Relaxed structures: amorphous SiO2/HfO2 with an oxide layer of 75% Al and 25% Mg

Each slab has the added oxide between SiO2 below and HfO2 above. Learned potentials melted, quenched and relaxed it. DFT then relaxed only its middle, for up to 12 steps.

A slab (Al6Hf24Mg2O107Si24), relaxed in r2SCAN:
163
Lattice="10.5 0 0 0 10.5 0 0 0 28" pbc="T T F"
O 6.786 10.088 5.05
O 4.285 0.281 5.243
O 1.712 0.873 5.178
O 9.535 0.22 5.255
O 4.627 8.132 5.309
O 7.779 2.079 5.609
O 3.583 2.873 5.602
O 4.343 5.45 5.557
O 2.183 6.984 5.625
Si 5.308 9.598 5.661
Si 8.001 0.454 5.788
Si 3.167 1.306 5.811
O 9.868 6.897 5.934
Si 0.483 0.132 5.99
Si 3.774 6.914 6.021
O 8.024 4.979 6.201
O 0.832 9.074 6.263
Si 4.42 4.039 6.385
Si 0.841 7.464 6.412
Si 7.532 3.424 6.533
O 5.934 3.531 6.591
Si 8.569 6.41 6.824
O 7.524 7.674 7.066
O 5.565 9.463 7.258
O 7.997 10.326 7.317
O 0.487 0.898 7.437
O 3.092 1.121 7.416
O 3.866 6.94 7.665
Si 7.041 9.083 7.819
O 8.294 2.97 7.885
O 3.903 4.361 7.899
O 1.005 6.893 7.936
O 9.058 6.115 8.334
Si 1.804 0.98 8.382
Si 8.841 4.405 8.835
Si 3.947 5.738 8.772
Si 0.955 8.325 9.033
O 1.875 9.877 9.099
O 9.976 9.003 9.218
O 10.275 3.83 9.294
O 6.784 8.675 9.349
O 1.853 2.127 9.526
O 5.395 5.699 9.492
O 10.158 1.178 9.738
O 2.751 5.626 9.801
O 7.747 4.548 10.006
Si 0.353 2.571 10.145
O 8.089 0.08 10.344
Si 9.659 10.262 10.273
O 1.504 7.767 10.435
Si 6.465 5.321 10.652
Si 6.273 8.247 10.82
O 4.647 8.065 10.876
Si 1.938 6.282 11.02
O 6.939 6.797 11.204
Mg 2.122 10.113 11.279
O 0.78 5.359 11.514
O 0.061 9.91 11.625
Si 7.265 0.43 11.71
O 0.232 2.775 11.704
O 6.227 1.675 11.765
O 5.822 4.337 11.76
O 6.556 9.451 11.9
O 2.927 6.559 12.251
Si 3.985 7.768 12.36
O 8.448 0.77 12.715
O 2.611 0.977 12.655
Al 0.614 4.135 12.708
O 3.137 9.106 12.685
Si 6.013 3.017 12.755
O 9.973 7.476 12.762
Al 10.181 9.143 13.211
O 5.111 7.318 13.357
O 4.517 2.729 13.452
Si 2.957 2.269 13.609
O 7.233 3.314 13.732
O 1.946 3.523 13.66
O 9.882 4.901 13.83
Si 9.531 6.504 13.946
Al 2.641 10.139 14.1
O 7.955 6.768 14.335
Al 8.464 0.715 14.415
O 1.008 9.43 14.392
O 8.869 9.472 14.418
Al 6.185 6.805 14.545
Mg 8.772 3.507 14.939
O 2.577 1.355 14.999
O 9.818 1.651 15.092
O 6.926 1.06 15.15
O 10.227 7.165 15.309
O 3.339 9.101 15.425
O 6.264 8.336 15.534
O 5.735 5.494 15.568
Hf 8.279 8.346 15.972
Al 4.888 9.12 16.242
Hf 0.933 1.794 16.33
Hf 1.188 8.406 16.273
O 10.301 3.71 16.562
O 7.759 3.261 16.793
O 2.446 6.672 16.77
Hf 6.544 1.376 16.975
O 2.249 3.321 17.042
O 7.861 6.529 17.014
O 9.933 9.22 17.006
O 4.836 0.246 17.095
O 7.592 10.063 17.115
O 1.739 10.388 17.11
Hf 6.419 4.84 17.216
Hf 1.072 5.116 17.363
O 5.303 2.965 17.503
O 0.244 6.978 17.764
O 4.611 8.395 17.837
O 10.226 1.479 18.057
Hf 9.1 3.191 18.377
O 4.843 5.278 18.395
Hf 3.283 10.202 18.373
Hf 3.642 3.382 18.482
Hf 3.568 6.852 18.457
Hf 9 10.259 18.484
Hf 9.024 6.563 18.629
O 7.739 1.491 18.889
O 10.246 4.792 18.851
O 2.856 1.548 19.022
O 7.707 4.867 18.986
O 2.392 5.041 18.982
O 2.367 8.486 19.039
O 8.222 8.424 19.064
O 8.956 3.226 20.648
O 8.955 6.725 20.648
O 8.954 10.225 20.649
O 3.705 3.23 20.652
O 3.706 6.729 20.65
O 3.705 10.227 20.651
O 1.177 3.226 20.847
O 6.428 3.225 20.846
O 1.177 6.728 20.845
O 6.426 6.725 20.844
O 1.177 10.228 20.846
O 6.426 10.226 20.844
Hf 2.289 1.477 21.135
Hf 7.539 1.476 21.131
Hf 2.29 4.979 21.135
Hf 7.54 4.976 21.131
Hf 2.291 8.478 21.133
Hf 7.539 8.476 21.131
Hf 4.954 3.226 22.236
Hf 10.202 3.225 22.234
Hf 4.953 6.725 22.235
Hf 10.202 6.725 22.234
Hf 4.954 10.225 22.235
Hf 10.204 10.225 22.235
O 3.656 1.479 22.609
O 8.905 1.479 22.606
O 3.656 4.982 22.61
O 8.906 4.978 22.607
O 3.656 8.479 22.61
O 8.906 8.477 22.606
O 0.848 1.475 22.658
O 6.098 1.476 22.657
O 0.847 4.976 22.656
O 6.098 4.975 22.656
O 0.848 8.476 22.658
O 6.099 8.475 22.654

A slab (Al6Hf24Mg2O107Si24), relaxed in r2SCAN:
163
Lattice="10.5 0 0 0 10.5 0 0 0 28" pbc="T T F"
O 10.209 9.089 5.135
O 7.659 10.104 5.125
O 9.969 1.146 5.222
O 5.818 1.536 5.239
O 5.078 9.391 5.2
O 4.571 6.675 5.316
O 2.568 8.235 5.335
O 1.618 2.688 5.485
Si 6.171 0 5.701
O 4.926 4.071 5.686
O 2.42 5.132 5.726
Si 9.177 10.267 5.655
Si 4.148 8.184 5.789
Si 1.2 8.951 5.849
O 7.561 3.459 5.874
O 1.77 10.483 5.861
Si 0.911 1.338 5.991
Si 6.017 2.934 6.079
Si 4.015 5.354 6.104
Si 1.333 4.062 6.32
O 10.188 4.301 6.326
Si 8.727 3.839 6.964
O 0.701 8.116 7.153
O 6.209 0.022 7.331
O 9.097 10.41 7.295
O 4.386 8.223 7.412
O 0.667 1.459 7.591
O 5.759 2.565 7.65
O 4.184 5.686 7.713
O 1.819 3.884 7.841
O 8.077 5.046 7.825
O 8.884 2.545 7.937
Si 9.695 1.157 8.181
Si 5.887 1.155 8.441
Si 4.749 7.035 8.472
O 1.61 6.344 8.725
O 6.361 6.863 8.682
Si 0.97 7.788 8.688
O 4.337 0.636 9.003
Si 7.328 5.601 9.149
O 2.185 9.062 9.133
Si 1.593 4.803 9.155
O 6.919 1.477 9.641
O 10.243 8.089 9.623
O 9.723 0.518 9.656
Si 3.222 10.184 9.824
O 6.79 4.213 9.852
O 0.122 4.59 9.864
O 4.084 7.077 9.915
O 2.739 4.567 10.275
O 8.181 6.294 10.371
Si 7.354 2.815 10.491
Al 9.812 9.51 10.502
O 8.972 2.865 10.762
O 2.254 0.562 10.869
O 4.219 9.436 10.873
O 6.219 7.837 11.193
Si 4.64 7.929 11.176
Si 10.123 3.902 11.255
Si 7.691 7.358 11.489
O 8.542 8.763 11.556
Si 2.295 4.683 11.83
O 6.659 2.611 11.919
O 1.087 3.54 11.943
O 0.233 9.66 12.011
Si 1.564 0.081 12.277
O 1.658 6.106 12.265
O 9.389 4.623 12.531
O 4.088 7.3 12.526
O 3.418 4.196 12.891
O 7.875 6.943 13.044
O 2.534 9.598 13.113
O 1.016 1.259 13.256
Hf 2.363 7.663 13.348
Si 6.716 2.388 13.507
Hf 9.14 8.692 13.651
O 6.141 0.967 13.947
O 8.361 2.546 13.967
Si 9.229 4.024 14.044
Mg 2.139 2.996 14.148
O 5.91 3.568 14.209
Al 4.595 4.672 14.211
Al 10.124 1.448 14.336
O 0.413 7.947 14.343
O 8.94 0.023 14.4
O 0.083 3.269 14.547
O 5.512 6.18 14.601
Al 7.343 6.389 14.808
O 8.478 5.056 14.976
O 3.126 1.445 15.088
O 2.933 7.328 15.241
O 8.248 7.915 15.226
O 3.363 4.292 15.41
O 5.173 9.175 15.438
Hf 4.95 0.607 15.54
O 0.019 0.909 16.015
Hf 4.826 7.393 16.189
Hf 1.064 7.693 16.23
Hf 8.378 0.66 16.568
O 6.548 1.594 16.574
Hf 2.009 0.996 16.705
O 6.666 6.562 16.783
O 1.545 5.888 16.948
O 1.848 9.374 16.866
O 1.512 2.884 17.101
Mg 8.148 7.762 17.227
O 3.9 0.392 17.33
Hf 3.071 4.434 17.366
O 7.638 9.609 17.43
O 10.024 7.438 17.506
O 4.417 5.936 17.778
O 9.008 1.781 18.034
O 4.356 3.043 17.957
O 4.781 8.625 18.098
Hf 6.11 2.529 18.453
O 9.698 4.49 18.475
Hf 0.123 2.81 18.588
Hf 0.421 6.011 18.627
Al 6.078 6.048 18.576
Hf 2.978 9.432 18.595
Al 6.314 9.389 18.736
O 1.839 0.705 18.9
O 6.766 4.392 18.925
O 1.93 7.742 19.019
O 6.998 7.662 19.046
O 6.56 0.657 19.105
O 1.761 4.383 19.071
O 0.475 2.517 20.652
O 5.726 2.52 20.657
O 0.48 6.02 20.655
O 5.729 6.018 20.656
O 0.478 9.522 20.655
O 5.729 9.521 20.657
O 8.257 6.019 20.85
O 3.004 2.519 20.854
O 8.255 2.518 20.852
O 3.008 6.018 20.853
O 3.007 9.52 20.853
O 8.255 9.519 20.859
Hf 1.893 0.768 21.138
Hf 7.144 0.769 21.142
Hf 1.893 4.269 21.139
Hf 7.143 4.269 21.139
Hf 1.895 7.769 21.139
Hf 7.144 7.768 21.141
Hf 4.479 2.518 22.244
Hf 9.73 2.517 22.24
Hf 4.481 6.017 22.242
Hf 9.73 6.017 22.24
Hf 4.481 9.519 22.242
Hf 9.733 9.518 22.243
O 0.528 0.77 22.612
O 5.777 0.77 22.614
O 0.526 4.268 22.61
O 5.776 4.268 22.613
O 0.528 7.77 22.611
O 5.777 7.767 22.613
O 3.335 0.769 22.665
O 8.587 0.77 22.668
O 3.334 4.269 22.668
O 8.585 4.269 22.663
O 3.337 7.769 22.665
O 8.586 7.766 22.667

A slab (Al6Hf24Mg2O107Si24), relaxed in r2SCAN:
163
Lattice="10.5 0 0 0 10.5 0 0 0 29" pbc="T T F"
O 7.376 3.233 5.279
O 6.539 0.26 5.687
Si 7.037 1.801 6.064
O 9.09 5.178 6.179
O 6.461 5.6 6.233
Si 7.638 4.477 6.32
O 8.537 1.467 6.592
O 10.352 9.984 6.648
O 4.227 7.091 6.693
O 5.668 2.308 6.804
O 6.605 8.215 6.751
O 0.634 2.072 6.872
O 10.481 7.232 6.907
Si 6.073 9.755 6.903
O 4.453 9.65 7.04
Si 5.798 6.813 7.062
Si 9.944 0.983 7.178
O 2.06 8.692 7.174
O 3.15 3.108 7.269
O 0.946 4.693 7.281
Si 10.15 5.696 7.304
Si 0.469 8.68 7.424
Si 3.575 8.362 7.51
Si 1.544 3.213 7.61
O 7.687 3.846 7.818
Si 4.573 2.698 7.93
O 6.627 10.364 8.319
O 5.784 6.479 8.669
O 9.738 0.863 8.779
O 5.279 3.87 8.844
O 9.519 5.755 8.797
O 4.537 1.378 8.886
O 0.088 8.867 9.006
O 3.736 7.984 9.099
O 1.504 2.949 9.197
Si 6.876 3.673 9.202
Si 5.978 0.838 9.451
O 6.989 2.104 9.655
Si 5.004 7.26 9.843
Si 9.852 10.109 9.803
O 7.555 4.64 10.276
Si 8.92 5.551 10.307
O 8.375 9.597 10.271
O 6.091 8.287 10.427
Si 2.126 3.269 10.664
O 2.282 4.894 10.777
O 8.465 7.019 10.771
O 0.14 0.158 11.049
O 5.422 0.449 10.957
O 3.498 2.474 11.028
O 4.442 6.284 11.011
Si 7.615 8.362 10.974
O 9.913 4.882 11.392
O 2.414 7.79 11.372
Si 2.901 6.22 11.533
Si 4.218 1.199 11.781
O 1.091 2.63 11.803
O 2.905 0.1 11.914
Al 1.112 0.691 12.319
O 7.464 8.595 12.55
Si 2.638 8.953 12.507
Al 10.315 3.674 12.553
O 1.148 9.334 13.043
O 2.51 5.946 13.073
O 4.708 1.691 13.21
O 9.091 2.663 13.232
O 3.685 8.639 13.622
O 0.886 1.086 14.03
Si 8.067 8.23 13.981
O 0.686 4.044 14.198
O 8.676 6.754 14.182
O 8.966 9.54 14.432
Si 8.528 2.715 14.727
Hf 1.556 5.842 14.718
Al 5.411 1.802 14.796
O 7.267 1.702 14.93
Hf 0.529 9.636 15
Al 0.917 2.475 15.081
O 6.907 8.302 15.138
O 8.196 4.191 15.186
O 5.398 0.153 15.42
O 0.856 7.631 15.412
Mg 4.106 9.121 15.422
O 3.066 5.195 15.632
O 5.702 5.639 15.636
O 4.844 3.155 15.738
O 9.746 2.223 15.812
Hf 7.62 5.939 15.777
Hf 7.279 10.209 15.906
O 2.304 10.101 15.991
Si 4.531 4.673 16.157
O 2.055 2.187 16.352
O 9.979 9.902 16.75
O 4.215 7.656 16.82
Si 2.456 0.794 17.14
O 8.639 7.1 17.074
Mg 10.365 7.867 17.222
O 6.489 9.355 17.503
O 7.881 0.809 17.692
O 1.115 5.642 17.711
Hf 9.747 1.413 17.776
O 4.248 4.996 17.773
O 7.593 5.004 17.848
O 3.789 0.51 17.975
Al 5.359 8.162 18.075
O 1.12 0.706 18.152
Hf 2.818 6.844 18.161
O 1.411 8.241 18.365
O 9.682 3.142 18.809
Hf 8.159 6.719 18.981
O 4.009 8.352 19.17
O 9.305 8.426 19.218
O 5.811 2.847 19.276
O 2.375 3.199 19.297
Hf 0.805 4.427 19.286
O 6.633 7.913 19.335
Hf 7.577 9.839 19.27
Hf 7.445 3.849 19.452
Hf 4.184 3.967 19.501
Hf 0.684 9.678 19.496
Al 4.096 10.104 19.578
O 9.47 0.416 19.759
O 5.844 0.111 19.922
O 9.492 5.543 19.941
O 2.619 5.718 19.882
O 6.175 5.36 19.958
O 2.448 10.49 20.083
O 0.741 4.333 21.561
O 4.235 4.334 21.559
O 7.738 4.338 21.555
O 0.736 9.584 21.557
O 4.244 9.585 21.555
O 7.734 9.586 21.558
O 7.739 1.614 21.742
O 4.238 6.861 21.749
O 0.737 1.609 21.757
O 4.241 1.609 21.751
O 0.741 6.859 21.753
O 7.738 6.861 21.75
Hf 2.488 0.496 22.04
Hf 5.99 0.494 22.04
Hf 9.486 0.496 22.041
Hf 2.489 5.744 22.045
Hf 5.987 5.746 22.04
Hf 9.488 5.747 22.04
Hf 0.738 3.082 23.145
Hf 4.24 3.078 23.142
Hf 7.738 3.08 23.137
Hf 0.738 8.33 23.141
Hf 4.24 8.33 23.14
Hf 7.737 8.331 23.142
O 2.488 4.372 23.519
O 5.987 4.371 23.511
O 9.486 4.374 23.512
O 2.488 9.623 23.509
O 5.987 9.622 23.516
O 9.483 9.623 23.513
O 2.49 1.931 23.568
O 5.993 1.929 23.565
O 9.483 1.932 23.568
O 2.49 7.182 23.568
O 5.987 7.18 23.567
O 9.488 7.182 23.566

A slab (Al6Hf24Mg2O107Si24), relaxed in r2SCAN:
163
Lattice="10.5 0 0 0 10.5 0 0 0 29" pbc="T T F"
O 6.931 1.698 5.471
O 6.355 4.455 5.701
O 7.755 9.486 5.695
O 8.863 3.273 5.82
O 6.727 7.056 5.97
Si 7.271 3.165 6.115
O 9.401 7.14 6.058
Si 6.895 0.259 6.273
O 0.881 2.665 6.308
O 5.298 10.439 6.275
O 4.234 6.1 6.385
Si 8.002 7.991 6.357
Si 5.842 5.8 6.516
O 1.516 6.285 6.524
O 3.029 1.208 6.893
O 3.01 3.944 6.915
Si 10.006 3.238 6.957
Si 2.876 5.554 7.109
Si 10.464 6.344 7.064
Si 2.219 2.569 7.227
O 10.113 4.796 7.403
Si 4.367 0.51 7.478
O 7.133 3.147 7.728
O 7.339 0.576 7.831
O 8.03 8.326 7.942
O 6.109 5.636 8.103
O 9.803 2.257 8.276
O 5.075 1.674 8.381
O 4.183 9.731 8.441
O 10.271 7.116 8.488
Si 6.678 1.872 8.598
O 2.779 5.827 8.709
O 1.797 2.549 8.807
Si 8.895 7.682 9.146
Si 0.341 2.335 9.535
O 5.476 7.61 9.471
Si 6.376 6.271 9.556
Si 4.337 8.713 9.694
O 7.944 6.603 9.837
O 0.111 0.856 10.142
O 7.022 1.989 10.141
Si 2.561 6.342 10.211
O 2.961 7.954 10.164
O 9.45 8.833 10.16
O 0.107 3.472 10.668
O 6.024 5.302 10.787
O 1.108 5.921 10.771
O 4.966 9.598 10.898
Si 9.84 10.185 10.941
O 3.53 5.515 11.172
O 8.376 0.186 11.495
Si 7.34 1.43 11.602
Si 0.553 4.68 11.715
Si 4.914 5.389 11.974
O 0.502 9.866 12.06
O 3.22 0.348 12.329
Si 4.757 10.283 12.308
O 5.859 1.03 12.374
O 7.918 2.578 12.533
O 9.912 5.388 12.636
O 5.025 6.874 12.693
O 1.629 4.033 12.766
Si 1.771 10.364 12.934
O 4.94 4.225 13.033
O 5.159 9.323 13.574
Mg 5.335 2.578 13.821
O 1.732 6.536 13.763
O 2.198 9.115 13.833
O 1.315 1.06 13.932
Al 10.309 6.393 14.004
Si 5.138 7.734 14.027
O 9.193 0.564 14.104
Al 8.335 2.167 14.15
Al 2.011 4.796 14.264
O 9.458 7.868 14.339
Si 2.256 7.776 14.681
O 6.391 7.253 14.896
Al 9.04 9.445 14.905
Si 0.078 1.201 15.028
O 6.888 2.289 15.042
O 9.745 2.675 15.072
O 3.836 7.569 15.051
O 0.423 5.054 15.246
O 4.294 1.592 15.262
O 3.175 4.367 15.527
O 1.233 7.786 15.896
O 10.47 10.216 15.857
Mg 6.068 0.832 15.98
O 7.638 9.751 15.961
Al 2.828 1.248 16.117
O 1.151 1.905 16.201
Al 6.676 6.559 16.414
Hf 0.245 3.789 16.761
O 2.71 10.114 16.871
Hf 4.288 3.825 17.043
O 6.204 4.939 16.963
O 8.165 7.085 17.253
Hf 0.828 9.106 17.348
O 3.118 2.267 17.577
O 5.859 2.411 17.62
O 5.67 7.573 17.62
O 5.624 10.208 17.585
O 9.144 2.129 17.736
O 9.245 4.736 17.723
Hf 7.452 9.048 17.825
O 1.477 4.754 18.036
Hf 7.594 3.475 18.054
O 2.337 7.839 18.077
Hf 4.027 8.96 18.064
O 9.438 9.334 18.164
O 4.085 5.129 18.625
O 0.946 10.455 18.922
Hf 8.969 6.343 19.027
Hf 9.494 0.8 19.182
Hf 5.69 1.098 19.237
Hf 2.216 6.197 19.152
O 7.515 0.001 19.258
Hf 2.34 1.394 19.275
Hf 5.702 6.238 19.255
O 7.367 5.049 19.396
O 3.888 10.37 19.422
O 0.345 7.019 19.507
O 0.542 2.29 19.725
O 7.38 2.43 19.73
O 4.124 7.531 19.726
O 7.433 7.624 19.656
O 4.114 2.383 19.821
O 2.249 1.125 21.348
O 5.752 1.126 21.348
O 9.247 1.119 21.345
O 2.244 6.374 21.346
O 5.75 6.376 21.343
O 9.253 6.369 21.344
O 9.249 3.645 21.54
O 2.25 3.65 21.537
O 5.749 3.652 21.534
O 2.249 8.9 21.537
O 5.749 8.902 21.535
O 9.251 8.897 21.537
Hf 0.5 2.532 21.829
Hf 3.999 2.535 21.829
Hf 7.498 2.532 21.83
Hf 0.499 7.78 21.83
Hf 3.998 7.786 21.826
Hf 7.498 7.784 21.825
Hf 2.249 5.118 22.928
Hf 5.749 5.119 22.925
Hf 9.249 5.117 22.928
Hf 2.25 10.367 22.93
Hf 5.75 10.368 22.928
Hf 9.249 10.366 22.928
O 0.497 1.157 23.3
O 3.999 1.16 23.3
O 7.5 1.159 23.304
O 0.496 6.408 23.305
O 3.997 6.41 23.296
O 7.499 6.411 23.296
O 0.5 3.967 23.355
O 4 3.969 23.354
O 7.496 3.969 23.355
O 0.5 9.216 23.356
O 4 9.218 23.356
O 7.498 9.218 23.351

A slab (Al6Hf24Mg2O107Si24), relaxed in r2SCAN:
163
Lattice="10.5 0 0 0 10.5 0 0 0 28" pbc="T T F"
O 0.493 5.216 5.059
O 2.573 7.153 5.247
O 10.473 7.84 5.502
O 10.097 2.412 5.663
Si 1.056 6.641 5.685
O 5.292 7.533 5.767
O 3.752 9.564 5.799
O 7.954 8.522 5.912
Si 0.107 3.94 6.051
O 7.368 5.939 6.127
Si 3.743 7.962 6.099
O 5.491 1.182 6.266
Si 6.806 7.455 6.383
O 10.063 10.273 6.389
O 2.925 1.389 6.538
Si 9.496 8.738 6.454
Si 4.159 0.345 6.691
O 8.011 1.134 6.799
Si 9.605 1.288 6.771
O 1.523 3.655 6.755
O 6.892 3.44 6.919
O 9.396 4.462 6.989
Si 6.64 1.864 7.197
Si 7.82 4.749 7.152
O 1.114 6.364 7.277
Si 2.595 2.684 7.429
O 3.906 3.559 7.748
O 3.295 7.754 7.664
O 6.683 7.696 7.994
O 9.544 8.254 8.016
O 5.128 5.672 8.216
O 4.412 10.347 8.228
O 10.08 1.79 8.265
Si 2.109 6.927 8.409
O 7.615 5.301 8.671
O 6.284 1.548 8.762
O 2.072 2.208 8.865
Si 4.027 4.717 8.869
Si 6.416 6.373 8.879
O 2.718 5.614 9.136
Si 0.55 2.515 9.345
Si 5.44 0.285 9.408
O 1.253 7.854 9.419
O 0.354 4.126 9.472
Si 10.098 7.98 9.538
O 9.644 6.458 10.031
O 6.43 9.704 10.131
O 4.668 4.348 10.316
O 6.089 6.732 10.479
O 9.542 9.086 10.515
O 4.386 0.769 10.552
Si 10.223 5.081 10.638
O 0.173 1.889 10.774
Mg 8.365 10.421 11.167
O 9.161 4.057 11.388
Si 5.14 5.514 11.358
Al 6.238 8.533 11.608
O 0.77 5.425 11.833
O 3.917 6.365 11.87
Si 4.135 0.088 11.97
Si 9.802 2.612 11.959
O 4.511 8.972 12.005
O 8.566 1.596 12.223
O 6.182 4.832 12.367
O 2.603 0.164 12.538
O 7.194 9.747 12.579
O 4.995 1.037 13
Al 3.301 7.513 13.035
O 6.785 7.409 13.102
O 0.277 2.84 13.21
Si 0.475 6.174 13.258
O 1.566 7.358 13.318
O 9.372 6.487 13.381
Hf 7.594 5.495 13.566
Mg 7.77 1.924 13.975
Al 7.352 8.835 14.044
Si 2.525 10.351 14.127
O 4.167 3.383 14.234
O 8.443 3.789 14.211
Si 4.61 1.836 14.348
O 3.402 8.992 14.336
O 4.106 6.626 14.418
O 0.682 5.184 14.596
O 0.994 10.158 14.633
Al 10.096 3.413 14.711
O 8.785 9.514 14.9
O 3.305 1.026 14.977
O 9.512 1.555 15.117
O 6.066 1.883 15.138
Si 9.996 0.035 15.23
O 6.51 5.262 15.312
Hf 4.431 4.919 15.401
O 6.112 8.856 15.395
Al 4.487 7.985 15.486
Al 0.923 5.335 16.383
O 10.311 3.899 16.459
O 2.624 4.809 16.538
O 3.136 7.971 16.69
O 5.172 6.77 16.811
O 10.469 10.196 16.818
O 5.201 0.287 17.092
O 0.392 7.015 17.094
O 7.766 7.391 17.128
Hf 6.268 2.191 17.218
O 5 3.898 17.176
Hf 1.457 8.767 17.298
Hf 6.764 9.362 17.331
Hf 6.837 5.528 17.408
O 7.81 0.674 17.451
O 7.715 3.537 17.517
Hf 9.619 3.763 18.375
Hf 2.91 4.069 18.437
O 2.844 2.033 18.503
Hf 4.223 7.32 18.538
Hf 9.277 7.398 18.485
Hf 9.461 0.201 18.557
O 0.876 4.74 18.585
Hf 4.006 0.478 18.676
O 8.636 5.553 18.676
O 2.831 9.303 18.683
O 8.234 9.107 18.831
O 10.334 1.968 18.928
O 5.553 8.967 18.914
O 5.794 5.867 19.042
O 0.263 8.972 18.974
O 5.625 1.865 19.061
O 3.077 5.882 19.081
O 9.686 0.291 20.649
O 9.687 3.792 20.645
O 9.684 7.291 20.646
O 4.435 0.294 20.653
O 4.436 3.798 20.656
O 4.435 7.294 20.656
O 6.965 0.29 20.84
O 1.717 3.789 20.85
O 6.966 3.79 20.841
O 6.962 7.288 20.847
O 1.715 0.29 20.853
O 1.716 7.292 20.851
Hf 0.603 2.04 21.135
Hf 5.851 2.04 21.131
Hf 0.603 5.54 21.131
Hf 5.848 5.538 21.139
Hf 0.602 9.039 21.134
Hf 5.85 9.04 21.133
Hf 3.19 0.29 22.241
Hf 8.436 0.288 22.232
Hf 3.188 3.79 22.242
Hf 8.438 3.788 22.23
Hf 3.188 7.29 22.243
Hf 8.439 7.287 22.232
O 4.486 2.043 22.608
O 9.734 2.043 22.605
O 4.485 5.541 22.617
O 9.734 5.537 22.602
O 4.487 9.043 22.612
O 9.735 9.036 22.606
O 2.043 2.04 22.667
O 7.292 2.038 22.654
O 2.042 5.541 22.662
O 7.293 5.536 22.66
O 2.044 9.041 22.666
O 7.294 9.041 22.655

A slab (Al6Hf24Mg2O107Si24), relaxed in r2SCAN:
163
Lattice="10.5 0 0 0 10.5 0 0 0 28" pbc="T T F"
O 1.396 0.926 5.137
O 4.021 1.155 5.178
O 2.792 8.955 5.184
O 6.609 2.054 5.332
O 0.823 3.657 5.442
Si 2.76 0.124 5.597
O 9.337 1.757 5.584
O 4.261 6.503 5.634
O 4.731 3.863 5.707
Si 0.438 2.083 5.827
Si 5.057 2.26 5.865
O 1.676 6.366 6.031
Si 2.963 7.455 6.014
O 9.622 5.495 6.243
Si 7.914 2.068 6.337
Si 0.707 5.04 6.381
Si 5.08 5.308 6.432
O 6.716 5.609 6.445
O 8.079 3.522 7.041
Si 8.201 5.135 7.014
O 2.84 0.066 7.216
O 0.707 1.94 7.409
O 7.493 1.018 7.528
O 5.08 1.998 7.478
O 3.342 8.028 7.491
O 5.368 9.921 7.791
O 1.086 4.467 7.893
O 4.499 5.243 7.961
Si 3.788 9.513 7.985
Si 6.01 0.874 8.207
O 8.447 5.785 8.471
Si 0.792 3.009 8.612
O 6.354 7.007 9.228
O 9.891 3.075 9.447
Si 5.099 5.909 9.382
O 9.121 8.124 9.446
O 1.841 2.008 9.461
O 3.311 9.978 9.477
Si 7.978 6.909 9.572
Mg 2.031 6.054 9.666
O 0.722 9.955 9.652
O 6.047 1.064 9.762
Si 2.033 0.429 9.928
O 5.762 4.548 10.029
O 3.821 6.492 10.121
Si 10.398 8.697 10.357
O 1.492 4.558 10.698
O 0.967 7.457 10.713
Si 9.218 2.84 10.919
O 8.348 1.468 10.966
O 8.082 6.576 11.147
Si 6.731 1.195 11.211
O 8.428 4.123 11.447
O 2.359 0.689 11.505
Si 5.582 4.008 11.538
O 9.856 9.312 11.729
O 6.182 2.555 11.853
O 4.026 3.87 11.896
O 10.473 2.764 11.986
Si 0.956 4.069 12.095
O 6.273 10.431 12.066
Si 7.856 5.429 12.276
O 6.281 5.097 12.507
Hf 1.856 7.051 12.695
O 2.569 8.892 12.735
O 0.46 5.373 12.939
Si 2.419 10.464 12.926
Al 9.779 10.344 13.054
O 1.932 3.358 13.262
Si 3.417 4.131 13.357
O 3.128 5.712 13.444
Al 5.429 10.286 13.578
O 0.989 0.268 13.663
O 9.136 1.327 13.731
O 8.469 5.794 13.69
O 3.65 0.718 13.837
O 0.72 7.484 14.24
O 4.738 8.866 14.204
O 9.167 9.444 14.421
O 4.234 3.255 14.451
Hf 0.339 2.142 14.599
O 6.406 0.654 14.654
Hf 10.032 5.763 14.925
Si 3.726 1.866 15.165
O 9.784 3.682 15.169
Al 10.381 8.603 15.284
Hf 8.118 0.457 15.436
O 2.201 2.147 15.691
Si 4.479 8.33 15.69
O 3.136 7.415 15.839
O 9.466 7.345 16.076
O 10.039 1.259 16.194
O 5.907 7.859 16.214
O 4.568 1.402 16.435
O 0.649 5.216 16.584
O 0.579 9.34 16.749
O 7.618 1.803 16.929
O 3.929 9.393 16.91
O 7.706 4.387 16.966
O 7.976 9.62 17.039
Hf 9.276 3.084 17.216
O 4.004 3.825 17.206
Mg 5.849 2.822 17.314
Hf 2.18 8.161 17.498
Al 2.476 2.916 17.58
Al 9.462 8.275 17.728
O 0.719 2.777 17.815
Al 6.521 8.057 17.803
O 0.366 7.325 18.323
O 8.074 7.325 18.278
Hf 4.247 0.21 18.43
O 2.584 1.35 18.433
O 5.724 6.564 18.444
Hf 0.828 5.408 18.524
O 2.7 6.523 18.477
Hf 7.633 0.43 18.619
Hf 0.556 0.664 18.559
Hf 4.233 5.242 18.601
Hf 7.511 5.429 18.607
O 5.844 1.372 18.738
O 9.295 1.629 18.841
O 9.43 4.481 18.937
O 6.021 9.342 18.951
O 2.447 9.434 19.039
O 9.556 9.592 19.016
O 2.43 4.104 19.082
O 5.974 4.1 19.07
O 0.7 0.126 20.701
O 4.21 0.126 20.703
O 7.7 0.126 20.704
O 0.705 5.377 20.701
O 4.208 5.375 20.702
O 7.702 5.376 20.702
O 0.705 2.846 20.89
O 4.207 2.845 20.892
O 7.709 2.846 20.894
O 0.7 8.097 20.904
O 4.204 8.096 20.901
O 7.698 8.095 20.903
Hf 2.456 3.96 21.179
Hf 5.957 3.963 21.179
Hf 9.456 3.961 21.18
Hf 2.452 9.208 21.185
Hf 5.952 9.213 21.19
Hf 9.449 9.209 21.187
Hf 0.702 1.373 22.284
Hf 4.204 1.374 22.286
Hf 7.704 1.375 22.288
Hf 0.701 6.62 22.29
Hf 4.203 6.621 22.29
Hf 7.699 6.62 22.291
O 2.452 0.074 22.657
O 5.953 0.078 22.667
O 9.45 0.075 22.66
O 2.453 2.516 22.704
O 5.955 2.52 22.705
O 9.457 2.518 22.71
O 2.452 5.321 22.657
O 5.953 5.323 22.661
O 9.453 5.323 22.659
O 2.452 7.764 22.713
O 5.949 7.767 22.719
O 9.448 7.764 22.715
